Relaxed structures from a DFT study of these cases:
- a Ga dangling bond (backed by three N) with added F near the interface of Al2O3 on Al0.25Ga0.75N(0001)
- a Ga dangling bond (backed by three N) near the interface of Al2O3 on Al0.25Ga0.75N(0001)

They can include metastable forms and reference structures, such as a clean host or a free molecule. Learned potentials proposed many of the starting structures, and made any amorphous part.

A periodic cell (Al71FGa56H4N75O79, charge +1), relaxed in r2SCAN:
286
Lattice="11.4785 0 0 -0.4415 11.47 0 -0.3357 -0.4538 23.5157" pbc="T T T"
N 5.591 3.218 0.024
N 0.761 10.091 0.006
N 2.522 4.036 0.113
N 10.945 4.807 0.121
N 7.846 5.523 0.05
N 0.321 1.693 0.168
N 8.712 2.404 0.152
N 4.71 6.303 0.197
N 6.912 8.608 0.177
N 3.951 9.33 0.226
N 6.539 0.181 0.297
N 1.731 7.103 0.281
N 10.026 7.858 0.312
N 9.104 10.926 0.322
N 3.485 0.919 0.577
Al 5.252 1.516 0.734
Ga 2.088 2.268 0.72
Ga 7.372 3.757 0.681
Ga 2.51 10.519 0.717
Ga 10.451 3.022 0.758
Ga 4.319 4.485 0.767
Ga 1.21 5.282 0.814
Ga 9.568 6.019 0.807
Ga 6.538 6.781 0.778
Al 3.488 7.582 0.85
Ga 0.331 8.355 0.845
Ga 10.939 11.347 0.798
Al 8.281 0.724 0.903
Ga 8.656 9.102 0.901
Al 5.661 9.857 0.855
Al 3.312 0.859 2.676
N 5.491 1.624 2.654
N 2.052 2.227 2.698
N 10.498 2.982 2.71
N 7.473 3.811 2.668
N 4.3 4.535 2.726
N 6.521 6.818 2.736
N 3.394 7.586 2.738
N 5.646 9.909 2.737
N 2.431 10.527 2.663
N 10.94 11.374 2.748
N 8.257 0.674 2.78
N 1.244 5.312 2.768
N 9.632 6.035 2.758
N 0.362 8.286 2.787
N 8.717 9.097 2.819
Ga 5.726 3.386 3.326
Al 6.492 0.173 3.424
Ga 0.32 1.704 3.365
Ga 8.72 2.478 3.354
Ga 2.55 3.976 3.351
Ga 10.951 4.755 3.379
Ga 7.866 5.558 3.362
Ga 4.743 6.328 3.352
Al 1.68 7.057 3.37
Ga 10.056 7.812 3.386
Ga 6.939 8.6 3.404
Ga 3.852 9.418 3.357
Ga 0.748 10.078 3.407
Ga 9.159 10.896 3.403
N 4.675 0.926 3.834
N 6.701 0.124 5.318
N 0.275 1.718 5.331
N 8.787 2.486 5.319
N 5.705 3.313 5.267
N 2.558 3.968 5.309
N 10.94 4.709 5.348
N 7.834 5.569 5.316
N 4.798 6.329 5.313
N 1.673 7.045 5.276
N 10.03 7.832 5.339
N 3.843 9.422 5.316
N 6.994 8.559 5.358
N 0.8 10.087 5.356
N 9.224 10.821 5.358
F 3.018 0.743 5.669
Ga 5.35 1.461 5.672
Ga 7.459 3.769 5.936
Ga 4.337 4.523 5.906
Ga 9.615 6.032 5.935
Al 6.54 6.812 5.914
Ga 3.441 7.583 5.923
Al 8.738 9.083 5.94
Ga 5.66 9.869 5.942
Ga -0.079 -0.102 5.996
Ga 8.384 0.675 5.973
Al 10.474 2.975 5.962
Ga 1.223 5.284 5.96
Ga 0.322 8.296 5.956
Al 2.476 10.462 6.03
Ga 1.895 2.359 6.065
N 5.136 1.433 7.696
N 4.27 4.494 7.837
N 6.54 6.802 7.801
N 8.759 9.094 7.837
N -0.049 -0.056 7.948
N 8.311 0.708 7.921
N 10.502 2.904 7.873
N 7.448 3.695 7.881
N 1.256 5.225 7.933
N 9.622 6.005 7.875
N 3.435 7.615 7.874
N 0.345 8.303 7.903
N 5.584 9.859 7.881
N 2.555 10.563 7.881
N 2.038 2.243 7.969
Ga 6.491 0.2 8.449
Ga 5.625 3.207 8.396
Ga 4.769 6.296 8.421
Ga 3.409 0.913 8.476
Al 8.755 2.448 8.489
Al 2.581 3.987 8.512
Ga 10.911 4.719 8.523
Ga 7.842 5.52 8.481
Ga 1.683 7.05 8.524
Ga 10.054 7.784 8.526
Ga 6.971 8.611 8.453
Al 3.868 9.354 8.504
Ga 9.197 10.874 8.531
Al 0.311 1.68 8.589
Ga 0.79 10.075 8.584
N 5.604 3.254 10.343
N 4.773 6.274 10.335
N 6.447 0.205 10.422
N 8.782 2.461 10.368
N 2.658 3.981 10.407
N 7.815 5.528 10.425
N 6.946 8.689 10.383
N 3.858 9.4 10.387
N 3.371 0.887 10.453
N 0.301 1.676 10.519
N 10.882 4.69 10.491
N 1.696 7.024 10.495
N 10.064 7.751 10.47
N 0.846 10.037 10.531
N 9.215 10.878 10.472
Ga 7.402 3.706 10.912
Ga 1.238 5.197 10.908
Ga 5.123 1.508 11.018
Al 4.397 4.554 10.979
Ga 6.508 6.857 10.965
Ga 3.499 7.585 10.989
Ga 8.749 9.1 11.017
Al 5.603 9.905 10.976
Ga 8.262 0.676 11.061
Ga 2.091 2.223 11.066
Al 10.459 2.928 11.066
Al 2.558 10.596 11.11
Ga -0.065 -0.189 11.211
Ga 9.541 6 11.185
Ga 0.34 8.247 11.166
H 8.232 0.655 12.595
O 7.344 3.365 12.749
O 4.764 4.761 12.733
O 1.167 4.986 12.734
O 6.609 7.322 12.731
O 5.361 9.89 12.718
O 4.739 2.028 12.837
O 3.879 7.457 12.787
O 9.075 8.951 12.836
O 10.412 2.973 12.886
O 2.605 10.795 12.903
O 1.875 2.42 12.986
O 9.011 6.094 13.015
O -0.241 10.724 13.006
O 0.24 7.871 13.063
Al 5.703 3.389 13.616
Al 8.165 7.634 13.562
Al 0.522 3.555 13.675
Al 5.333 8.27 13.688
Al 8.765 2.85 13.753
Al 3.996 6.007 13.808
Al 0.842 6.368 13.797
Al 4.19 10.716 13.805
Al 3.326 2.175 13.978
Al 10.582 9.188 13.955
Al 1.153 11.162 14.191
O 8.695 1.273 14.611
O -0.36 5.354 14.614
O 2.411 6.158 14.665
O 5.551 0.391 14.793
O 4.147 3.566 14.822
Al 9.337 5.691 14.8
O 6.969 8.548 14.757
O 4.246 9.288 14.84
O 5.107 6.754 14.924
O 3.096 0.707 14.997
O 9.601 7.589 14.993
O 0.442 0.807 15.053
O 6.686 2.906 15.085
O 9.035 3.94 15.067
O 0.766 9.653 15.124
O 9.486 10.184 15.126
Al 10.17 0.439 15.252
Al 7.049 1.077 15.421
O 0.871 3.357 15.407
O 7.529 5.837 15.532
Al 8.007 9.536 15.842
Al 6.516 7.222 16.011
Al 7.501 4.126 16.188
Al 4.514 0.749 16.319
Al -0.114 4.739 16.341
Al 2.355 6.335 16.431
O 7.272 11.008 16.398
Al 0.551 1.931 16.537
Al 4.031 9.003 16.522
Al 4.363 3.876 16.566
O 2.517 8.086 16.738
O 10.314 1.273 16.779
O 9.748 5.689 16.836
Al 0.993 9.101 16.767
O 0.742 6.134 16.904
Al 9.649 7.47 16.9
O 6.142 1.325 17.023
O 7.989 8.165 16.984
O 3.824 2.275 17.09
O 5.933 4.411 17.24
O 5.31 7.939 17.216
O 3.267 5.098 17.3
O 10.813 8.769 17.299
O 3.946 10.643 17.254
O -0.205 3.402 17.554
O 8.489 3.694 17.672
Al 7.166 0.287 17.918
Al 9.612 2.377 17.948
O 1.532 1.316 17.968
O 1.581 9.808 18.352
O 8.478 1.111 18.648
Al 9.069 5.242 18.557
Al 3.239 2.242 18.739
O 9.724 7.139 18.879
Al 5.068 7.567 18.935
Al 1.468 -0.102 19.042
Al 10.241 9.168 18.975
Al 5.879 4.53 19.065
Al 4.092 10.542 19.121
O 5.891 10.699 19.063
O 2.091 3.571 19.222
Al 2.925 5.204 19.247
O 8.658 10.021 19.186
O -0.657 10.896 19.171
Al 0.257 3.365 19.343
O 4.642 5.91 19.308
O 3.746 8.726 19.258
O 3.432 0.532 19.417
O 1.691 6.552 19.373
O 10.564 2.041 19.476
O 4.748 3.177 19.545
O 10.633 4.845 19.496
Al 1.948 8.357 19.515
Al 9.827 0.377 19.556
O 7.521 5.12 19.571
Al -0.181 6.57 19.693
Al 7.093 9.597 19.709
O 6.492 8.002 19.796
O 0.125 8.432 19.945
O 1.585 -0.33 20.98
O 6.702 1.978 21.213
O 0.53 3.521 21.224
O 3.049 5.007 21.174
O 3.979 10.543 21.189
Al 3.207 0.376 21.259
O 9.281 0.524 21.285
O 2.047 8.606 21.329
Al 5.23 2.853 21.432
O 5.79 4.673 21.406
O 3.386 2.135 21.512
O 8.925 3.764 21.472
Al 7.587 5.054 21.504
O 10.814 6.291 21.459
O 7.206 9.683 21.481
O 8.009 6.849 21.589
O 4.815 7.554 21.581
O 9.99 9.198 21.579
Al 0.449 9.509 21.584
Al 10.581 4.468 21.722
Al 6.615 7.994 21.748
Al 8.322 2.033 21.768
Al 2.223 3.541 21.752
Al 4.464 5.808 21.844
Al 3.671 8.919 21.883
Al 9.615 7.463 22
Al 8.72 10.394 22.02
H -0.047 1.22 22.663
H 6.25 -0.294 22.788
H 1.361 6.661 22.775

A periodic cell (Al71FGa56H4N75O79, charge +4, net moment 1 μB), relaxed in r2SCAN:
286
Lattice="11.4785 0 0 -0.4415 11.47 0 -0.3357 -0.4538 23.5157" pbc="T T T"
N 7.836 5.527 0.048
N 0.753 10.096 0.013
N 2.508 4.04 0.097
N 10.926 4.804 0.114
N 0.3 1.696 0.17
N 8.683 2.406 0.151
N 4.705 6.308 0.18
N 6.905 8.607 0.183
N 3.944 9.325 0.223
N 6.514 0.169 0.279
N 1.717 7.102 0.272
N 10.018 7.861 0.315
N 9.085 10.934 0.33
Al 5.223 1.546 0.434
N 3.464 0.923 0.578
Ga 7.352 3.766 0.643
Ga 2.059 2.291 0.692
Ga 10.428 3.027 0.747
Ga 4.301 4.501 0.725
Ga 2.504 10.49 0.693
Ga 1.19 5.285 0.794
Ga 9.559 6.022 0.794
Ga 6.53 6.778 0.764
Al 3.475 7.571 0.825
Ga 0.32 8.353 0.839
Ga 10.925 11.347 0.788
Al 8.257 0.727 0.887
Ga 8.649 9.1 0.895
Al 5.649 9.835 0.854
N 5.427 1.88 2.363
Al 3.244 0.829 2.54
N 2.068 2.22 2.712
N 10.483 2.969 2.711
N 7.461 3.8 2.668
N 4.282 4.555 2.708
N 6.517 6.785 2.732
N 3.378 7.57 2.723
N 2.462 10.526 2.695
N 10.94 11.377 2.747
N 8.21 0.671 2.784
N 1.231 5.304 2.757
N 9.632 6.033 2.755
N 0.366 8.294 2.786
N 8.715 9.093 2.821
N 5.655 9.83 2.755
N 5.025 0.968 3.18
Ga 2.535 3.991 3.346
Ga 4.731 6.343 3.349
Ga 0.317 1.704 3.367
Ga 8.716 2.478 3.364
Ga 5.731 3.54 3.373
Ga 10.943 4.748 3.376
Ga 7.881 5.559 3.359
Al 1.665 7.047 3.365
Ga 10.063 7.81 3.385
Ga 6.965 8.533 3.413
Ga 3.847 9.35 3.359
Ga 0.749 10.079 3.414
Ga 9.176 10.882 3.397
Al 6.642 -0.037 3.499
N 6.59 0.117 5.349
N 0.294 1.71 5.333
N 8.771 2.465 5.329
N 5.653 3.234 5.276
N 2.555 3.97 5.302
N 10.929 4.698 5.345
N 7.82 5.548 5.315
N 4.796 6.31 5.311
N 1.666 7.041 5.271
N 10.034 7.836 5.339
N 3.846 9.395 5.315
N 6.992 8.55 5.369
N 0.821 10.124 5.359
N 9.193 10.826 5.357
F 3.341 0.768 5.52
Ga 4.312 4.525 5.931
Ga 9.616 6.03 5.937
Al 6.535 6.798 5.928
Ga 3.428 7.563 5.935
Ga 11.391 -0.101 6.006
Ga 8.366 0.666 5.997
Ga 5.437 1.483 5.974
Al 10.476 2.969 5.971
Ga 7.461 3.763 5.957
Ga 1.207 5.286 5.963
Ga 0.333 8.309 5.959
Al 8.739 9.074 5.954
Ga 5.637 9.806 5.993
Al 2.514 10.492 6.011
Ga 1.908 2.365 6.062
N 4.275 4.492 7.849
N 6.539 6.799 7.808
N 8.76 9.096 7.848
N 8.303 0.702 7.936
N 5.173 1.442 7.853
N 10.502 2.899 7.878
N 7.447 3.693 7.893
N 1.26 5.222 7.928
N 9.626 6.008 7.871
N 3.438 7.618 7.877
N 0.352 8.311 7.9
N 5.589 9.86 7.915
N 2.568 10.591 7.863
N -0.054 -0.057 7.953
N 2.057 2.23 7.955
Ga 4.769 6.303 8.441
Ga 6.523 0.171 8.545
Ga 3.401 0.91 8.53
Al 8.76 2.448 8.505
Ga 5.634 3.25 8.474
Al 2.582 3.987 8.521
Ga 10.914 4.723 8.526
Ga 7.853 5.53 8.49
Ga 1.685 7.051 8.527
Ga 10.063 7.784 8.532
Ga 6.979 8.598 8.477
Al 3.863 9.358 8.518
Ga 9.204 10.866 8.549
Al 0.317 1.678 8.594
Ga 0.797 10.08 8.583
N 4.774 6.274 10.349
N 8.786 2.468 10.394
N 5.608 3.266 10.39
N 2.661 3.979 10.409
N 7.825 5.538 10.428
N 6.95 8.686 10.398
N 3.862 9.406 10.395
N 6.469 0.203 10.505
N 3.375 0.888 10.483
N 0.311 1.678 10.522
N 10.889 4.698 10.486
N 1.702 7.03 10.488
N 10.07 7.752 10.471
N 0.849 10.042 10.532
N 9.222 10.875 10.5
Ga 7.404 3.73 10.919
Ga 1.245 5.207 10.906
Al 4.387 4.562 11.011
Ga 6.508 6.853 10.982
Ga 3.499 7.588 10.999
Ga 8.753 9.086 11.032
Al 5.606 9.888 11.011
Ga 8.29 0.676 11.091
Ga 5.125 1.514 11.053
Ga 2.094 2.232 11.091
Al 10.481 2.941 11.063
Al 2.558 10.591 11.121
Ga -0.048 -0.183 11.227
Ga 9.553 6.004 11.197
Ga 0.346 8.247 11.162
O 1.194 5.012 12.729
O 6.611 7.315 12.745
O 5.366 9.89 12.743
O 7.341 3.393 12.752
O 4.753 4.757 12.763
O 3.881 7.465 12.792
O 9.075 8.94 12.845
O 4.753 2.02 12.855
O 10.43 3.019 12.881
O 2.592 10.766 12.908
O 1.886 2.438 13
O 9.012 6.069 13.029
O -0.266 10.749 13.034
O 0.243 7.872 13.054
H 8.558 0.667 13.398
Al 5.703 3.385 13.637
Al 8.166 7.62 13.576
Al 8.789 2.98 13.709
Al 0.545 3.602 13.682
Al 5.337 8.268 13.704
Al 3.998 6.023 13.817
Al 0.86 6.383 13.801
Al 4.169 10.698 13.817
Al 3.334 2.162 13.991
Al 10.589 9.151 13.965
Al 1.177 11.123 14.197
O 8.732 1.157 14.276
O -0.342 5.35 14.606
O 2.42 6.151 14.677
O 5.528 0.379 14.794
O 4.212 3.515 14.848
Al 9.357 5.699 14.826
O 6.969 8.555 14.764
O 4.236 9.275 14.846
O 5.114 6.757 14.934
O 3.105 0.675 14.985
O 9.61 7.588 14.991
O 0.51 0.775 15.101
O 6.793 2.848 15.074
O 9.071 3.925 15.1
O 0.755 9.613 15.114
O 9.48 10.175 15.117
Al 10.273 0.392 15.198
O 0.891 3.367 15.406
Al 6.967 1.069 15.46
O 7.535 5.83 15.53
Al 7.996 9.552 15.846
Al 6.519 7.222 16.02
Al 7.511 4.129 16.211
Al 4.461 0.732 16.33
Al -0.106 4.748 16.345
Al 2.356 6.329 16.442
O 7.301 11.085 16.351
Al 0.54 1.963 16.526
Al 4.027 8.984 16.523
O 10.203 1.406 16.596
Al 4.349 3.863 16.589
O 9.751 5.695 16.825
O 2.519 8.074 16.75
Al 0.987 9.073 16.766
O 0.737 6.15 16.903
Al 9.647 7.475 16.903
O 6.089 1.312 17.043
O 7.989 8.184 16.985
O 3.78 2.265 17.085
O 5.93 4.394 17.229
O 5.314 7.942 17.225
O 3.93 10.626 17.246
O 3.253 5.083 17.312
O 10.801 8.775 17.292
O -0.207 3.409 17.552
O 8.482 3.711 17.687
Al 7.152 0.296 17.922
Al 9.6 2.388 17.925
O 1.49 1.322 17.958
O 1.57 9.8 18.343
O 8.484 1.105 18.615
Al 9.07 5.257 18.56
Al 3.207 2.243 18.732
O 9.719 7.135 18.872
Al 5.062 7.575 18.942
Al 1.437 -0.11 19.008
Al 10.225 9.169 18.964
O 5.881 10.695 19.049
Al 5.874 4.553 19.059
Al 4.08 10.539 19.099
O -0.686 10.901 19.118
O 2.076 3.567 19.244
Al 2.912 5.206 19.248
O 8.643 10.021 19.205
Al 0.243 3.358 19.343
O 4.628 5.92 19.305
O 3.739 8.734 19.278
O 3.413 0.526 19.38
O 10.554 2.029 19.442
O 1.68 6.555 19.379
O 4.731 3.19 19.524
O 10.624 4.842 19.507
Al 1.935 8.359 19.515
Al 9.811 0.377 19.556
O 7.518 5.147 19.557
Al -0.186 6.573 19.696
Al 7.076 9.602 19.72
O 6.486 8.005 19.806
O 0.107 8.44 19.946
O 1.549 -0.331 20.952
Al 3.167 0.373 21.19
O 6.682 1.968 21.194
O 0.505 3.499 21.227
O 3.045 5.002 21.171
O 3.959 10.566 21.204
O 9.27 0.533 21.285
O 2.031 8.614 21.334
Al 5.222 2.882 21.362
O 5.794 4.695 21.364
O 3.365 2.115 21.497
O 8.905 3.764 21.465
Al 7.584 5.069 21.476
O 10.807 6.294 21.462
O 7.183 9.697 21.495
O 8.004 6.858 21.596
O 4.807 7.564 21.586
O 9.982 9.209 21.595
Al 0.431 9.509 21.573
Al 2.206 3.534 21.719
Al 10.564 4.469 21.702
Al 6.607 7.997 21.745
Al 8.302 2.037 21.751
Al 4.461 5.816 21.818
Al 3.661 8.926 21.864
Al 9.611 7.469 21.999
Al 8.707 10.401 22.018
H -0.065 1.228 22.664
H 6.288 -0.396 22.777
H 1.339 6.663 22.766
N 5.238 2.823 23.433

A periodic cell (Al71FGa56H4N75O79, charge +2, net moment 1 μB), relaxed in r2SCAN:
286
Lattice="11.4785 0 0 -0.4415 11.47 0 -0.3357 -0.4538 23.5157" pbc="T T T"
N 0.784 10.1 0.01
N 8.721 2.411 0.14
N 5.593 3.201 0.057
N 2.529 4.047 0.102
N 10.951 4.812 0.108
N 7.85 5.521 0.053
N 0.318 1.696 0.151
N 4.716 6.297 0.198
N 6.918 8.609 0.184
N 3.962 9.334 0.234
N 6.547 0.191 0.339
N 1.739 7.11 0.274
N 10.036 7.859 0.307
N 9.122 10.921 0.307
N 3.477 0.942 0.691
Ga 2.066 2.299 0.703
Ga 10.455 3.034 0.742
Ga 7.377 3.754 0.666
Ga 2.529 10.513 0.729
Al 5.251 1.514 0.77
Ga 4.323 4.481 0.763
Ga 1.213 5.292 0.8
Ga 9.575 6.021 0.796
Ga 6.543 6.777 0.772
Al 3.496 7.576 0.842
Ga 0.339 8.358 0.837
Ga 10.953 11.348 0.785
Al 8.32 0.729 0.872
Ga 8.666 9.099 0.891
Al 5.672 9.855 0.858
Al 3.156 0.862 2.636
N 8.341 0.684 2.749
N 1.975 2.265 2.686
N 10.487 3 2.698
N 7.474 3.8 2.663
N 4.311 4.493 2.731
N 6.521 6.808 2.733
N 3.404 7.574 2.734
N 2.458 10.52 2.705
N 10.969 11.374 2.74
N 5.53 1.52 2.782
N 1.249 5.32 2.759
N 9.634 6.034 2.75
N 0.369 8.288 2.781
N 8.722 9.094 2.813
N 5.66 9.92 2.752
Al 6.694 0.121 3.394
Ga 0.279 1.716 3.373
Ga 8.738 2.497 3.356
Ga 5.763 3.409 3.367
Ga 2.538 3.982 3.355
Ga 10.957 4.763 3.376
Ga 7.875 5.559 3.359
Ga 4.746 6.308 3.351
Al 1.682 7.056 3.369
Ga 10.062 7.807 3.382
Ga 6.952 8.58 3.406
Ga 3.867 9.381 3.366
Ga 0.754 10.065 3.423
Ga 9.21 10.875 3.397
N 4.541 1.244 3.764
N 6.636 0.134 5.263
N 0.261 1.715 5.333
N 8.775 2.484 5.314
N 5.707 3.317 5.291
N 2.554 3.964 5.308
N 10.935 4.707 5.344
N 7.831 5.57 5.311
N 4.793 6.325 5.309
N 1.669 7.044 5.273
N 10.026 7.833 5.333
N 3.835 9.419 5.316
N 9.2 10.825 5.35
N 6.987 8.562 5.356
N 0.787 10.09 5.363
F 3.037 0.743 5.641
Ga 5.341 1.481 5.721
Ga 4.325 4.528 5.92
Ga 9.614 6.034 5.937
Al 6.536 6.811 5.917
Ga 3.433 7.576 5.93
Al 8.734 9.08 5.942
Ga 5.645 9.859 5.944
Ga 11.382 -0.101 6.005
Ga 8.355 0.678 5.964
Al 10.465 2.976 5.97
Ga 7.465 3.779 5.954
Ga 1.215 5.284 5.965
Ga 0.317 8.293 5.963
Al 2.466 10.462 6.034
Ga 1.881 2.36 6.07
N 5.131 1.435 7.704
N 4.263 4.494 7.842
N 6.535 6.802 7.799
N 8.753 9.094 7.834
N -0.06 -0.057 7.949
N 8.292 0.705 7.903
N 10.494 2.903 7.873
N 7.445 3.696 7.887
N 1.25 5.223 7.931
N 9.617 6.006 7.873
N 3.43 7.614 7.873
N 0.34 8.302 7.903
N 5.579 9.863 7.873
N 2.549 10.567 7.878
N 2.031 2.24 7.967
Ga 5.621 3.215 8.409
Ga 4.764 6.298 8.428
Ga 6.484 0.196 8.466
Ga 3.398 0.912 8.486
Al 8.748 2.444 8.493
Al 2.574 3.987 8.518
Ga 10.904 4.719 8.529
Ga 7.839 5.524 8.489
Ga 1.678 7.049 8.531
Ga 10.049 7.784 8.531
Ga 6.966 8.61 8.455
Al 3.861 9.355 8.506
Ga 9.186 10.872 8.533
Al 0.303 1.679 8.595
Ga 0.782 10.074 8.588
N 5.602 3.253 10.346
N 4.769 6.274 10.336
N 6.441 0.204 10.425
N 8.777 2.454 10.368
N 2.654 3.979 10.408
N 7.811 5.527 10.427
N 6.94 8.688 10.38
N 3.853 9.399 10.384
N 3.366 0.887 10.453
N 0.297 1.675 10.52
N 10.877 4.689 10.491
N 1.691 7.023 10.495
N 10.059 7.751 10.47
N 0.84 10.037 10.53
N 9.207 10.878 10.469
Ga 7.401 3.705 10.917
Ga 1.233 5.197 10.913
Ga 5.118 1.508 11.025
Al 4.393 4.554 10.983
Ga 6.503 6.854 10.969
Ga 3.494 7.584 10.993
Ga 8.743 9.099 11.02
Al 5.598 9.901 10.979
Ga 8.256 0.673 11.071
Ga 2.085 2.223 11.072
Al 10.454 2.926 11.069
Al 2.553 10.595 11.111
Ga -0.07 -0.189 11.214
Ga 9.538 6 11.19
Ga 0.335 8.246 11.169
H 8.221 0.644 12.603
O 7.346 3.363 12.75
O 4.769 4.763 12.732
O 1.164 4.987 12.736
O 6.609 7.323 12.731
O 5.36 9.887 12.716
O 4.736 2.031 12.837
O 3.877 7.451 12.787
O 9.073 8.951 12.835
O 10.411 2.975 12.886
O 2.603 10.794 12.901
O 1.872 2.42 12.986
O 9.009 6.093 13.015
O -0.243 10.724 13.005
O 0.238 7.871 13.062
Al 5.704 3.391 13.616
Al 8.165 7.634 13.564
Al 0.519 3.556 13.676
Al 5.331 8.266 13.687
Al 8.766 2.851 13.757
Al 3.994 6.001 13.812
Al 0.843 6.37 13.799
Al 4.189 10.714 13.801
Al 3.324 2.179 13.978
Al 10.581 9.188 13.955
Al 1.153 11.161 14.189
O 8.698 1.273 14.609
O -0.359 5.358 14.619
O 2.409 6.155 14.67
O 5.554 0.388 14.785
O 4.146 3.575 14.815
Al 9.337 5.691 14.799
O 6.968 8.546 14.758
O 4.242 9.283 14.83
O 5.106 6.752 14.926
O 3.098 0.707 14.992
O 9.599 7.588 14.992
O 0.443 0.805 15.054
O 6.687 2.907 15.084
O 9.04 3.94 15.072
O 0.767 9.651 15.121
O 9.487 10.181 15.126
Al 10.171 0.437 15.252
Al 7.051 1.075 15.416
O 0.869 3.358 15.408
O 7.533 5.837 15.53
Al 8.007 9.535 15.84
Al 6.518 7.22 16.01
Al 7.505 4.126 16.187
Al 4.517 0.747 16.307
Al -0.117 4.739 16.343
Al 2.353 6.328 16.436
O 7.276 11.009 16.396
Al 0.549 1.932 16.533
Al 4.032 8.99 16.508
Al 4.367 3.879 16.557
O 2.519 8.079 16.741
O 10.315 1.271 16.78
O 9.748 5.69 16.843
Al 0.996 9.096 16.761
O 0.744 6.125 16.921
Al 9.648 7.47 16.895
O 6.141 1.322 17.019
O 7.99 8.167 16.988
O 3.827 2.277 17.075
O 5.934 4.414 17.235
O 5.312 7.936 17.216
O 3.951 10.634 17.235
O 3.271 5.095 17.307
O 10.818 8.762 17.297
O -0.206 3.402 17.557
O 8.487 3.695 17.677
Al 7.167 0.288 17.913
Al 9.61 2.376 17.947
O 1.538 1.321 17.967
O 1.591 9.808 18.344
Al 9.07 5.242 18.559
O 8.476 1.11 18.651
Al 3.232 2.24 18.714
O 9.729 7.14 18.888
Al 5.074 7.564 18.933
Al 1.461 -0.107 19.024
Al 10.242 9.159 18.971
Al 5.881 4.527 19.053
Al 4.1 10.535 19.083
O 5.894 10.696 19.058
O 2.096 3.565 19.233
Al 2.93 5.202 19.244
O 8.663 10.017 19.204
O -0.658 10.891 19.158
Al 0.259 3.357 19.341
O 4.649 5.907 19.318
O 3.755 8.729 19.267
O 3.454 0.531 19.389
O 1.7 6.551 19.377
Al 9.829 0.373 19.549
O 10.565 2.036 19.475
O 4.751 3.173 19.543
O 10.633 4.839 19.51
Al 1.956 8.356 19.511
O 7.518 5.121 19.574
Al -0.171 6.57 19.687
Al 7.091 9.597 19.71
O 6.492 8.001 19.802
O 0.136 8.435 19.941
O 1.595 -0.327 20.963
Al 3.219 0.376 21.196
O 6.7 1.965 21.226
O 0.532 3.507 21.224
O 3.054 5.003 21.173
O 3.986 10.553 21.213
O 9.288 0.523 21.282
O 2.055 8.607 21.331
Al 5.229 2.844 21.411
O 5.792 4.658 21.422
O 3.395 2.118 21.525
O 8.924 3.764 21.468
Al 7.587 5.052 21.497
O 10.828 6.295 21.458
O 7.208 9.683 21.487
O 8.013 6.847 21.595
O 4.82 7.553 21.595
O 10.009 9.196 21.583
Al 0.461 9.51 21.575
Al 2.227 3.536 21.734
Al 10.584 4.471 21.698
Al 6.62 7.992 21.745
Al 8.329 2.032 21.751
Al 4.469 5.804 21.837
Al 3.679 8.923 21.88
Al 9.624 7.461 21.992
Al 8.732 10.388 22.002
H -0.058 1.224 22.646
H 6.237 -0.263 22.827
H 1.368 6.67 22.768
